Relaxed structures: Si0.25Ge0.75/Si on Si0.75Ge0.25(001)

Each layer is strained to the substrate's lattice, and an alloy is one quasirandom cell.

A superlattice of the two layers (Ge38Si58), relaxed in r2SCAN:
96
Lattice="7.7584 0 0 0 7.7584 0 0 0 33.169" pbc="T T T"
Ge 7.75 0.005 0.704
Ge 3.885 3.881 0.69
Ge 7.753 3.875 0.684
Ge 3.888 7.757 0.696
Ge 1.943 0.011 2.134
Ge 1.936 3.87 2.122
Ge 5.823 3.9 2.145
Ge 5.816 7.739 2.169
Ge 1.933 5.814 3.545
Ge 1.959 1.946 3.59
Ge 5.8 1.952 3.588
Si 5.825 5.808 3.557
Ge 7.756 1.944 5.029
Si 3.882 1.971 4.991
Ge 3.901 5.784 4.952
Ge 7.736 5.813 4.98
Ge 3.887 0.015 6.347
Si 0.016 3.895 6.403
Si 3.862 3.864 6.372
Si 7.749 7.741 6.381
Si 1.946 3.886 7.738
Ge 5.81 3.907 7.766
Ge 5.836 7.726 7.79
Ge 1.921 7.75 7.76
Ge 5.822 1.943 9.185
Ge 1.936 1.972 9.161
Ge 1.967 5.785 9.181
Si 5.794 5.81 9.203
Ge 0.001 1.95 10.617
Ge 3.878 1.943 10.609
Si 3.901 5.812 10.578
Ge 7.736 5.807 10.588
Ge 3.889 3.916 12.014
Ge 3.882 7.72 12.002
Ge 7.756 7.752 12.035
Ge 7.749 3.884 12.057
Ge 1.952 3.886 13.462
Ge 5.807 3.907 13.495
Ge 5.809 7.731 13.478
Ge 1.95 7.751 13.456
Ge 1.975 1.938 14.9
Ge 5.785 1.936 14.908
Ge 1.94 5.82 14.9
Si 5.817 5.823 14.896
Ge 0.002 1.938 16.318
Si 3.879 1.937 16.331
Ge 3.908 5.821 16.314
Ge 7.729 5.821 16.313
Si 3.883 0.022 17.69
Si 7.755 0 17.707
Si 3.884 3.858 17.687
Si 7.754 3.88 17.704
Si 1.943 0 19.033
Si 5.815 0.007 19.042
Si 1.943 3.88 19.031
Si 5.816 3.873 19.04
Si 1.939 1.94 20.378
Si 5.819 1.94 20.391
Si 1.945 5.819 20.378
Si 5.814 5.819 20.378
Si 0.003 1.94 21.728
Si 3.877 1.94 21.728
Si 0 5.819 21.719
Si 3.879 5.819 21.728
Si 3.878 0 23.071
Si 0.001 3.881 23.068
Si 3.878 3.88 23.071
Si 0.001 7.757 23.069
Si 1.939 0 24.415
Si 5.819 0 24.414
Si 1.939 3.881 24.414
Si 5.819 3.88 24.413
Si 1.939 1.94 25.757
Si 5.819 1.94 25.758
Si 1.939 5.819 25.758
Si 5.819 5.819 25.759
Si 0.001 1.941 27.102
Si 3.879 1.941 27.102
Si 0.001 5.819 27.103
Si 3.878 5.819 27.102
Si 0.001 0.001 28.445
Si 3.878 0 28.445
Si 0.001 3.879 28.447
Si 3.878 3.88 28.448
Si 1.94 0.002 29.791
Si 5.819 -0.001 29.786
Si 1.939 3.879 29.796
Si 5.82 3.881 29.789
Si 1.941 1.938 31.143
Si 5.818 1.939 31.128
Si 1.938 5.822 31.137
Si 5.82 5.821 31.135
Si 3.887 1.939 32.477
Si 7.75 1.935 32.472
Si -0.001 5.824 32.478
Si 3.88 5.821 32.471
